Relaxed structures from a DFT study of these cases:
- N on O's site near the interface of amorphous HfO2 on amorphous InGaZn4O7
- N on O's site with added H near the interface of amorphous HfO2 on amorphous InGaZn4O7

They can include metastable forms and reference structures, such as a clean host or a free molecule. Learned potentials proposed many of the starting structures, and made any amorphous part.

A periodic cell (Ga11Hf40In11NO156Zn44, charge +2, net moment 1 μB), relaxed in r2SCAN:
263
Lattice="11 0 0 0 11 0 0 0 26.5684" pbc="T T T"
O 4.359 8.561 0.212
O 10.932 7.121 0.607
In 1.456 2.49 0.826
O 2.834 6.449 0.829
O 6.773 8.911 0.938
O 9.687 9.515 0.853
Zn 0.168 10.754 1.017
Zn 7.379 7.057 1.116
O 6.222 5.505 1.336
Zn 5.877 1.768 1.43
O 1.114 4.429 1.44
Zn 2.835 8.375 1.504
In 7.948 10.499 1.585
O 5.16 10.939 1.564
O 1.832 9.962 1.652
O 10.852 1.529 1.99
Zn 4.502 5.982 1.989
Zn 10.129 8.033 2.138
Zn 3.328 0.069 2.205
O 7.778 1.397 2.386
O 2.599 1.913 2.526
Zn 5.521 9.08 2.503
O 5.385 3.24 2.568
O 8.918 4.057 2.69
Zn 6.95 4.309 2.715
Zn 1.721 5.602 2.727
Ga 9.31 2.294 2.783
O 8.526 7.143 2.798
O 4.249 7.716 2.931
O 3.436 5.301 3.613
O 7.073 9.849 3.586
Zn 0.985 1.712 3.652
In 3.787 3.144 3.821
O 0.332 6.243 3.943
O 10.299 9.063 3.94
O 4.011 10.595 4.046
In 9.156 5.572 4.146
Zn 8.195 8.505 4.341
Zn 5.85 0.165 4.381
O 10.057 1.828 4.5
O 7.165 4.875 4.638
O 2.228 8.327 4.594
Ga 3.671 6.976 4.659
Ga 0.458 7.895 4.808
Zn 10.256 10.867 4.758
O 5.18 2.021 5.01
O 1.286 0.228 5.116
O 1.911 3.084 5.06
Ga 2.766 10.006 5.187
Zn 6.476 3.345 5.484
Zn 1.104 4.92 5.517
O 8.458 7.115 5.663
O 5.154 7.362 5.693
O 10.188 4.721 5.941
O 2.539 6.093 6.123
Zn 6.583 6.108 6.116
Zn 9.649 2.846 6.197
O 8.988 10.498 6.152
Ga 1.573 1.7 6.293
O 6.048 10.783 6.386
O 0.186 7.822 6.641
Zn 4.86 1.35 6.775
O 7.79 2.397 6.76
Zn 5.368 8.93 6.812
O 5.364 4.467 6.862
O 3.304 9.42 6.911
Ga 7.681 0.497 6.962
O 3.013 1.117 7.232
In 9.521 6.4 7.349
Zn 9.886 9.287 7.285
O 0.212 2.205 7.408
Zn 2.103 7.686 7.389
Zn 3.737 5.291 7.471
O 0.441 10.456 7.894
O 7.624 5.543 7.956
In 6.584 3.701 8.45
O 6.244 8.336 8.443
Ga 2.857 10.624 8.412
O 5.245 2.057 8.543
Zn 0.612 3.841 8.705
O 3.38 6.987 8.733
N 1.219 9.598 8.668
O 7.677 0.279 8.764
O 2.567 4.198 8.831
O 10.73 5.529 8.762
O 9.292 8.281 8.798
Ga 0.231 1.101 9.189
Zn 3.361 2.473 9.231
In 6.793 6.533 9.623
Zn 5.788 0.647 9.728
O 2.045 0.977 9.656
Zn 4.575 8.345 9.699
O 4.225 10.315 9.652
O 10.557 2.667 9.87
In 7.655 9.409 9.864
O 5.323 5.003 10.002
O 10.107 0.042 10.235
In 10.826 9.044 10.319
Zn 8.386 1.446 10.387
O 7.375 3.192 10.419
In 3.239 5.633 10.398
Ga 10.347 5.977 10.485
O 8.494 6.16 10.88
O 0.615 7.229 10.925
O 6.272 8.092 10.959
O 6.981 0.104 11.143
O 4.083 2.192 11.056
Zn 5.585 3.47 11.376
In 3.332 0.102 11.545
O 3.759 7.42 11.518
O 9.005 8.98 11.515
Zn 8.495 4.312 11.642
O 10.523 4.633 11.749
Zn 10.807 2.671 11.784
O 1.56 9.966 11.863
O 2.446 4.777 12.147
Zn 2.041 8.11 12.094
Zn 9.461 10.761 12.222
O 9.112 1.689 12.318
Zn 2.769 2.775 12.428
Zn 8.291 7.46 12.528
Ga 5.183 8.068 12.604
O 4.759 9.876 12.597
O 1.055 1.915 12.986
Zn 6.429 10.871 12.979
Zn 0.618 5.509 13.12
O 5.162 4.057 13.195
O 6.541 7.046 13.405
O 3.714 1.032 13.464
O 8.22 4.164 13.557
O 1.452 7.208 13.681
Zn 1.052 10.946 13.704
O 6.571 1.677 13.842
Zn 3.524 5.046 13.811
Ga 8.3 2.339 13.898
O 9.562 6.725 13.862
O 10.226 10.041 13.855
Zn 6.521 5.128 13.968
Zn 10.759 8.183 14.291
O 7.186 9.601 14.267
O 2.944 3.236 14.44
O 4.509 8.184 14.594
Zn 4.08 10.322 14.576
Hf 4.82 2.262 14.717
O 10.955 4.342 14.652
O 2.2 9.777 14.864
Hf 1.119 2.736 15.026
O 9.351 1.57 15.197
Hf 9.287 5.316 15.343
Hf 2.573 7.762 15.385
Hf 8.76 10.353 15.365
O 3.054 5.798 15.514
Hf 6.525 7.868 15.51
O 0.988 0.889 15.611
O 7.272 5.926 15.616
O 4.763 0.697 16.016
O 5.074 3.808 16.059
O 0.636 7.929 16.099
O 8.471 8.37 16.111
O 8.208 3.79 16.222
O 7.549 0.476 16.541
O 10.27 10.01 16.604
O 1.824 3.342 16.842
Hf 1.326 10.302 16.873
O 5.367 6.575 17.006
O 5.845 9.117 16.962
O 9.814 6.042 17.144
Hf 8.742 2.094 17.221
Hf 3.368 4.669 17.206
O 2.909 8.774 17.159
Hf 6.594 4.718 17.374
Hf 10.106 8.049 17.453
Hf 5.85 0.072 17.663
O 1.95 0.713 18.093
O 10.241 3.519 18.073
Hf 4.473 7.92 18.184
O 10.145 1.028 18.303
O 7.229 2.85 18.315
O 2.989 6.261 18.414
Hf 0.897 2.309 18.531
O 4.888 4.268 18.532
O 0.355 9.373 18.621
O 7.666 5.808 18.749
O 8.757 8.64 18.926
O 7.474 0.257 19.011
O 4.744 9.867 18.964
O 5.086 1.48 19.218
O 2.311 3.81 19.24
Hf 9.547 5.111 19.196
O 0.285 6.834 19.358
Hf 9.34 10.593 19.56
O 5.596 7.402 19.856
Hf 4.176 3.212 20.11
Hf 1.818 5.656 20.156
Hf 7.182 1.96 20.307
Hf 7.636 7.67 20.302
O 8.628 3.609 20.377
Hf 1.037 8.742 20.38
O 0.61 1.981 20.526
O 2.375 10.286 20.545
Hf 4.338 10.941 20.557
O 10.919 4.66 20.759
O 2.681 7.541 20.769
O 8.953 1.087 20.856
O 8.948 6.378 20.952
O 10.849 10.306 21.049
O 5.888 3.388 21.123
O 3.314 1.642 21.18
O 3.565 4.978 21.244
O 8.318 9.485 21.294
O 6.14 0.488 21.441
Hf 9.98 2.71 21.57
Hf 4.666 7.332 21.704
Hf 1.568 0.687 21.826
O 4.675 9.407 21.903
O 10.924 7.944 22.086
O 6.683 7.949 22.185
O 1.373 5.878 22.387
Hf 10.186 5.862 22.483
O 7.846 2.494 22.693
O 5.73 5.848 22.703
Hf 6.549 10.005 22.727
Hf 9.844 9.833 22.836
O 10.824 1.101 22.949
O 1.718 3.214 22.965
Hf 6.526 4.023 22.983
O 1.645 9.684 22.985
O 10.275 3.894 23.206
Hf 2.943 4.633 23.188
O 3.562 7.217 23.429
Hf 1.54 7.692 23.441
O 8.259 5.448 23.462
O 4.611 3.43 23.644
O 8.247 10.832 23.584
O 2.37 0.951 23.769
O 8.819 8.217 23.796
Hf 7.075 7.035 24.116
O 5.692 0.542 24.249
Hf 0.508 2.423 24.472
O 10.97 6.686 24.533
O 6.021 8.846 24.54
Hf 7.735 1.466 24.659
O 10.773 9.639 24.719
Hf 4.047 1.833 24.855
Zn 9.092 4.09 24.889
O 7.147 3.532 24.989
O 2.485 5.592 24.965
Hf 1.828 10.395 24.967
O 9.521 2.035 25.12
O 5.562 6.093 25.32
O 2.129 8.375 25.293
Hf 3.861 7.108 25.535
O 2.365 2.863 25.574
Hf 9.832 8.079 25.632
O 10.928 4.066 25.711
O 3.635 10.971 25.792
O 8.188 6.959 25.921
O 0.817 0.832 26.044
Hf 5.527 10.133 26.079
O 7.224 0.375 26.348
Zn 5.882 4.357 26.279
Hf 0.982 5.619 26.337
O 5.063 2.57 26.399

A periodic cell (Ga11Hf40In11NO156Zn44, charge +3), relaxed in r2SCAN:
263
Lattice="11 0 0 0 11 0 0 0 26.5684" pbc="T T T"
O 4.355 8.558 0.221
O 10.937 7.116 0.608
In 1.464 2.483 0.821
O 2.827 6.445 0.846
O 6.784 8.902 0.922
O 9.692 9.511 0.856
Zn 0.177 10.744 1.013
Zn 7.386 7.048 1.104
O 6.238 5.497 1.34
Zn 5.899 1.753 1.401
O 1.108 4.417 1.432
Zn 2.823 8.372 1.493
In 7.951 10.492 1.577
O 5.166 10.927 1.573
O 1.821 9.95 1.701
O 10.866 1.512 1.997
Zn 4.516 5.982 1.968
Zn 10.141 8.034 2.131
Zn 3.337 0.055 2.199
O 7.791 1.37 2.418
O 2.614 1.903 2.518
Zn 5.524 9.062 2.478
O 5.426 3.216 2.565
O 8.939 4.029 2.691
Zn 6.976 4.298 2.705
Zn 1.753 5.609 2.684
Ga 9.326 2.266 2.792
O 8.547 7.12 2.798
O 4.259 7.702 2.931
Zn 1.007 1.672 3.642
O 3.455 5.275 3.597
O 7.075 9.818 3.578
In 3.812 3.124 3.795
O 0.361 6.197 3.953
O 10.314 9.03 3.956
In 9.193 5.547 4.126
O 4.016 10.585 4.052
Zn 8.194 8.47 4.309
Zn 5.863 0.15 4.354
O 10.074 1.795 4.514
O 7.209 4.875 4.642
Ga 3.704 6.942 4.636
O 2.243 8.28 4.621
Ga 0.467 7.855 4.811
Zn 10.26 10.836 4.76
O 5.208 2.012 4.992
O 1.298 0.203 5.111
O 1.919 3.047 5.064
Ga 2.768 9.973 5.168
Zn 6.511 3.331 5.456
Zn 1.134 4.873 5.471
O 8.506 7.13 5.689
O 5.165 7.332 5.702
O 10.215 4.664 5.949
O 2.58 6.025 6.105
Zn 6.609 6.092 6.115
Zn 9.658 2.793 6.203
O 8.982 10.478 6.157
Ga 1.573 1.673 6.287
O 6.039 10.764 6.373
O 0.212 7.759 6.655
Zn 4.884 1.36 6.751
O 7.8 2.372 6.768
O 5.411 4.442 6.849
Zn 5.385 8.912 6.793
O 3.284 9.386 6.916
Ga 7.669 0.472 6.967
O 3.033 1.125 7.226
Zn 9.686 9.106 7.211
In 9.552 6.287 7.325
Zn 2.15 7.574 7.319
O 0.213 2.101 7.453
Zn 3.791 5.254 7.459
O 0.473 10.193 7.651
O 7.651 5.52 7.959
In 6.611 3.678 8.445
O 6.236 8.319 8.436
Ga 2.925 10.625 8.366
O 5.25 2.049 8.532
N 1.155 9.751 8.594
Zn 0.711 3.949 8.748
O 3.383 6.969 8.725
O 7.608 0.259 8.767
O 2.635 4.184 8.808
O 10.775 5.587 8.79
O 9.281 8.291 8.855
Zn 3.381 2.445 9.209
Ga 0.226 1.286 9.271
O 2.013 0.915 9.617
In 6.808 6.535 9.612
Zn 5.767 0.64 9.733
Zn 4.577 8.329 9.703
O 4.211 10.301 9.657
O 10.675 2.853 9.948
In 7.628 9.41 9.875
O 5.344 4.996 9.991
O 10.067 0.14 10.096
Zn 8.332 1.425 10.42
O 7.389 3.193 10.42
In 3.28 5.627 10.407
In 10.804 9.153 10.355
Ga 10.344 6.052 10.504
O 8.489 6.202 10.887
O 0.597 7.327 10.89
O 4.06 2.169 11.035
O 6.269 8.092 10.959
O 6.955 0.113 11.166
Zn 5.583 3.458 11.373
O 3.757 7.433 11.508
O 8.994 9.057 11.531
In 3.325 0.09 11.568
Zn 8.483 4.357 11.645
O 10.505 4.727 11.791
O 1.526 9.983 11.826
Zn 10.788 2.777 11.876
O 2.45 4.773 12.127
Zn 2.029 8.121 12.075
O 9.115 1.71 12.32
Zn 9.384 10.797 12.296
Zn 2.765 2.774 12.435
Zn 8.286 7.501 12.549
Ga 5.176 8.071 12.616
O 4.751 9.878 12.598
O 1.047 1.924 12.998
Zn 6.407 10.882 13.01
O 5.153 4.06 13.178
Zn 0.592 5.556 13.171
O 6.538 7.053 13.407
O 3.709 1.04 13.46
O 8.207 4.175 13.551
O 1.455 7.234 13.67
Zn 1.031 10.972 13.728
O 6.564 1.693 13.843
Zn 3.513 5.051 13.803
Ga 8.29 2.358 13.919
O 9.559 6.751 13.871
O 10.223 10.056 13.871
Zn 6.505 5.133 13.972
Zn 10.761 8.204 14.316
O 7.205 9.604 14.259
O 2.939 3.243 14.439
O 4.51 8.201 14.594
Zn 4.068 10.331 14.597
Hf 4.813 2.275 14.727
O 10.939 4.348 14.658
O 2.183 9.786 14.853
Hf 1.115 2.753 15.046
O 9.349 1.572 15.198
Hf 9.274 5.335 15.354
Hf 2.572 7.773 15.388
Hf 8.759 10.349 15.396
O 3.049 5.808 15.501
Hf 6.523 7.874 15.522
O 0.99 0.906 15.627
O 7.262 5.93 15.617
O 4.757 0.705 16.015
O 5.073 3.823 16.049
O 0.64 7.902 16.103
O 8.468 8.371 16.128
O 8.203 3.793 16.211
O 7.546 0.483 16.547
O 10.288 9.997 16.605
O 1.823 3.363 16.847
Hf 1.337 10.318 16.893
O 5.356 6.586 17.003
O 5.844 9.129 16.965
O 2.914 8.798 17.149
Hf 8.742 2.105 17.226
Hf 3.364 4.695 17.21
O 9.804 6.043 17.153
Hf 6.589 4.723 17.378
Hf 10.126 8.044 17.474
Hf 5.845 0.084 17.672
O 1.958 0.734 18.103
O 10.232 3.522 18.075
Hf 4.47 7.933 18.188
O 10.144 1.027 18.299
O 7.226 2.86 18.314
O 2.982 6.283 18.413
Hf 0.892 2.323 18.538
O 4.881 4.275 18.526
O 0.379 9.377 18.623
O 7.656 5.816 18.748
O 8.766 8.649 18.934
O 7.467 0.263 19.016
O 4.738 9.878 18.966
O 5.085 1.489 19.221
O 2.303 3.827 19.243
Hf 9.536 5.117 19.201
O 0.273 6.842 19.349
Hf 9.332 10.604 19.566
O 5.59 7.411 19.858
Hf 4.168 3.223 20.11
Hf 1.805 5.665 20.163
Hf 7.173 1.966 20.311
Hf 7.631 7.68 20.303
O 8.62 3.614 20.38
Hf 1.036 8.756 20.392
O 0.599 1.99 20.526
O 2.371 10.298 20.55
Hf 4.333 10.95 20.562
O 10.911 4.671 20.761
O 2.67 7.545 20.782
O 8.945 1.095 20.86
O 8.939 6.384 20.952
O 5.881 3.399 21.121
O 10.84 10.314 21.051
O 3.308 1.655 21.176
O 3.556 4.982 21.249
O 8.307 9.494 21.299
O 6.133 0.497 21.448
Hf 9.97 2.716 21.573
Hf 4.66 7.335 21.707
Hf 1.562 0.701 21.827
O 4.671 9.411 21.902
O 10.916 7.944 22.088
O 6.678 7.95 22.187
O 1.365 5.876 22.392
Hf 10.174 5.867 22.485
O 7.835 2.496 22.696
O 5.72 5.854 22.715
Hf 6.543 10.007 22.726
Hf 9.838 9.837 22.838
O 10.817 1.101 22.953
O 1.703 3.204 22.955
Hf 6.515 4.027 22.982
O 1.634 9.683 22.978
O 10.264 3.897 23.209
Hf 2.927 4.623 23.188
O 3.559 7.229 23.433
Hf 1.536 7.693 23.439
O 8.25 5.448 23.459
O 4.601 3.428 23.642
O 8.239 10.829 23.595
O 2.378 0.946 23.763
O 8.815 8.216 23.797
Hf 7.07 7.035 24.117
O 5.684 0.539 24.258
Hf 0.491 2.426 24.473
O 10.968 6.685 24.534
O 6.01 8.844 24.542
Hf 7.728 1.47 24.656
O 10.769 9.64 24.721
Hf 4.041 1.832 24.854
Zn 9.077 4.097 24.89
O 7.136 3.533 24.989
O 2.487 5.593 24.969
Hf 1.823 10.396 24.956
O 9.512 2.033 25.127
O 5.559 6.097 25.332
O 2.125 8.379 25.296
Hf 3.858 7.112 25.528
O 2.351 2.869 25.561
Hf 9.833 8.075 25.628
O 10.91 4.069 25.708
O 3.625 10.97 25.803
O 8.196 6.944 25.916
O 0.818 0.828 26.046
Hf 5.519 10.134 26.075
Zn 5.872 4.354 26.277
Hf 0.974 5.61 26.329
O 7.201 0.401 26.367
O 5.041 2.577 26.403

A periodic cell (Ga11Hf40In11NO156Zn44, charge +3, net moment 2 μB), relaxed in r2SCAN:
263
Lattice="11 0 0 0 11 0 0 0 26.5684" pbc="T T T"
O 4.352 8.558 0.222
O 10.932 7.119 0.607
In 1.467 2.485 0.82
O 2.822 6.452 0.853
O 6.776 8.908 0.931
O 9.689 9.516 0.853
Zn 0.174 10.75 1.012
Zn 7.381 7.056 1.103
O 6.23 5.51 1.342
Zn 5.892 1.756 1.398
O 1.109 4.419 1.434
Zn 2.818 8.382 1.491
In 7.95 10.496 1.577
O 5.156 10.931 1.575
O 1.815 9.957 1.711
O 10.861 1.52 1.989
Zn 4.517 6.006 1.986
Zn 10.146 8.043 2.131
Zn 3.331 0.061 2.213
O 7.783 1.376 2.414
O 2.609 1.908 2.524
O 5.414 3.229 2.548
Zn 5.517 9.076 2.488
O 8.928 4.035 2.683
Zn 6.966 4.305 2.704
Zn 1.765 5.623 2.672
Ga 9.319 2.272 2.781
O 8.548 7.131 2.795
O 4.242 7.724 2.945
Zn 0.996 1.69 3.64
O 3.455 5.296 3.613
O 7.075 9.831 3.582
In 3.813 3.142 3.792
O 0.365 6.223 3.931
O 10.307 9.048 3.955
In 9.193 5.557 4.111
O 4.021 10.611 4.067
Zn 8.189 8.474 4.302
Zn 5.874 0.173 4.357
O 10.072 1.803 4.502
O 7.205 4.901 4.637
Ga 3.686 6.969 4.659
O 2.239 8.319 4.658
Ga 0.466 7.873 4.805
Zn 10.269 10.847 4.773
O 5.224 2.037 4.983
O 1.921 3.084 5.04
O 1.296 0.225 5.143
Ga 2.774 10.011 5.191
Zn 6.517 3.36 5.466
Zn 1.139 4.911 5.461
O 8.482 7.156 5.705
O 5.157 7.363 5.712
O 10.212 4.673 5.913
O 2.561 6.07 6.122
Zn 6.602 6.12 6.114
Zn 9.665 2.801 6.188
O 9.022 10.509 6.2
Ga 1.595 1.725 6.274
O 6.065 10.787 6.377
O 0.158 7.732 6.631
Zn 4.914 1.39 6.746
O 7.809 2.393 6.767
Zn 5.401 8.94 6.801
O 5.404 4.463 6.854
O 3.302 9.453 6.947
Ga 7.689 0.496 6.983
O 3.059 1.179 7.202
Zn 9.666 9.059 7.179
In 9.553 6.258 7.307
O 0.225 2.137 7.428
Zn 2.092 7.615 7.385
Zn 3.783 5.291 7.459
O 0.472 10.235 7.793
O 7.652 5.525 7.96
O 6.258 8.334 8.434
Ga 2.958 10.686 8.364
O 5.263 2.053 8.539
In 6.605 3.694 8.453
N 1.18 9.492 8.523
Zn 0.693 3.89 8.746
O 3.396 6.968 8.727
O 7.638 0.287 8.784
O 2.621 4.19 8.813
O 10.769 5.543 8.776
O 9.298 8.311 8.873
Ga 0.235 1.186 9.199
Zn 3.387 2.465 9.209
O 2.038 0.886 9.566
In 6.819 6.542 9.616
Zn 4.583 8.329 9.693
O 4.229 10.304 9.658
Zn 5.782 0.66 9.756
O 10.665 2.748 9.917
In 7.638 9.419 9.877
O 5.354 4.997 9.995
O 10.1 0.085 10.131
Zn 8.36 1.439 10.412
O 7.392 3.195 10.424
In 3.284 5.621 10.402
In 10.791 9.13 10.413
Ga 10.349 6.028 10.485
O 8.501 6.193 10.887
O 0.607 7.307 10.871
O 4.068 2.162 11.032
O 6.269 8.093 10.955
O 6.973 0.114 11.175
Zn 5.589 3.457 11.377
O 3.764 7.421 11.511
In 3.329 0.079 11.564
Zn 8.495 4.346 11.647
O 8.977 9.04 11.557
Zn 10.806 2.73 11.837
O 10.522 4.689 11.758
O 1.53 9.961 11.818
O 2.453 4.765 12.125
Zn 2.041 8.103 12.076
O 9.117 1.706 12.32
Zn 9.357 10.791 12.305
Zn 2.773 2.766 12.433
Zn 8.285 7.479 12.554
Ga 5.18 8.064 12.613
O 4.754 9.87 12.596
O 1.055 1.908 12.992
Zn 6.405 10.878 13.015
O 5.154 4.053 13.182
Zn 0.586 5.534 13.157
O 6.538 7.044 13.408
O 3.716 1.031 13.456
O 8.211 4.172 13.552
O 1.449 7.218 13.664
Zn 1.027 10.962 13.725
O 6.567 1.689 13.847
Zn 3.511 5.044 13.801
Ga 8.294 2.355 13.919
O 9.569 6.732 13.864
O 10.221 10.047 13.87
Zn 6.506 5.125 13.975
Zn 10.758 8.193 14.315
O 7.2 9.6 14.266
O 2.94 3.234 14.438
O 4.51 8.194 14.594
Zn 4.067 10.323 14.595
Hf 4.815 2.268 14.727
O 10.938 4.336 14.652
O 2.181 9.777 14.845
Hf 1.116 2.743 15.04
O 9.35 1.565 15.199
Hf 9.276 5.325 15.355
Hf 2.57 7.764 15.382
Hf 8.76 10.342 15.398
O 3.048 5.801 15.501
Hf 6.523 7.868 15.523
O 0.991 0.897 15.625
O 7.264 5.925 15.618
O 4.756 0.697 16.014
O 5.072 3.816 16.051
O 0.639 7.894 16.1
O 8.472 8.362 16.124
O 8.201 3.786 16.209
O 7.547 0.476 16.55
O 10.29 9.99 16.607
O 1.819 3.356 16.843
Hf 1.339 10.31 16.89
O 5.356 6.58 17.003
O 5.847 9.121 16.969
O 2.916 8.792 17.142
Hf 8.741 2.1 17.227
Hf 3.361 4.688 17.209
O 9.805 6.035 17.153
Hf 6.588 4.718 17.378
Hf 10.129 8.036 17.476
Hf 5.843 0.078 17.672
O 1.956 0.728 18.101
O 10.229 3.517 18.076
Hf 4.468 7.927 18.186
O 10.142 1.021 18.299
O 7.224 2.856 18.314
O 2.979 6.278 18.411
Hf 0.89 2.318 18.535
O 4.879 4.272 18.526
O 0.385 9.368 18.62
O 7.654 5.812 18.747
O 8.767 8.645 18.933
O 7.463 0.26 19.018
O 4.732 9.875 18.964
O 5.082 1.486 19.22
O 2.3 3.824 19.239
Hf 9.534 5.114 19.201
O 0.268 6.836 19.346
Hf 9.328 10.601 19.566
O 5.588 7.409 19.858
Hf 4.165 3.221 20.11
Hf 1.802 5.662 20.161
Hf 7.17 1.965 20.312
Hf 7.629 7.679 20.303
O 8.617 3.613 20.382
Hf 1.035 8.754 20.393
O 0.597 1.989 20.525
O 2.368 10.296 20.55
Hf 4.33 10.949 20.56
O 10.909 4.668 20.762
O 2.668 7.542 20.779
O 8.942 1.093 20.861
O 8.935 6.381 20.952
O 10.838 10.312 21.049
O 5.878 3.397 21.121
O 3.305 1.653 21.175
O 3.55 4.978 21.249
O 8.305 9.492 21.298
O 6.129 0.495 21.448
Hf 9.969 2.715 21.572
Hf 4.657 7.335 21.707
Hf 1.56 0.7 21.825
O 4.667 9.41 21.902
O 10.913 7.943 22.087
O 6.675 7.95 22.187
O 1.362 5.876 22.393
Hf 10.171 5.866 22.486
O 7.83 2.495 22.698
O 5.717 5.854 22.713
Hf 6.538 10.007 22.728
Hf 9.834 9.837 22.837
O 10.814 1.1 22.953
O 1.698 3.203 22.955
Hf 6.511 4.027 22.983
O 1.632 9.681 22.976
O 10.26 3.895 23.21
Hf 2.922 4.622 23.189
O 3.555 7.226 23.434
Hf 1.531 7.692 23.44
O 8.247 5.448 23.461
O 4.597 3.428 23.641
O 8.236 10.829 23.594
O 2.377 0.945 23.759
O 8.812 8.216 23.795
Hf 7.066 7.035 24.116
O 5.68 0.539 24.256
Hf 0.487 2.426 24.473
O 10.964 6.685 24.534
O 6.007 8.845 24.544
Hf 7.724 1.471 24.655
O 10.767 9.64 24.718
Hf 4.038 1.831 24.85
Zn 9.072 4.097 24.891
O 7.132 3.534 24.991
O 2.482 5.593 24.973
Hf 1.82 10.396 24.953
O 9.508 2.032 25.127
O 5.555 6.097 25.33
O 2.123 8.38 25.296
Hf 3.854 7.111 25.53
O 2.348 2.869 25.558
Hf 9.829 8.077 25.627
O 10.905 4.07 25.709
O 3.622 10.969 25.801
O 8.19 6.95 25.916
O 0.817 0.829 26.044
Hf 5.514 10.134 26.077
Zn 5.866 4.357 26.281
Hf 0.968 5.61 26.33
O 7.196 0.402 26.367
O 5.037 2.578 26.399
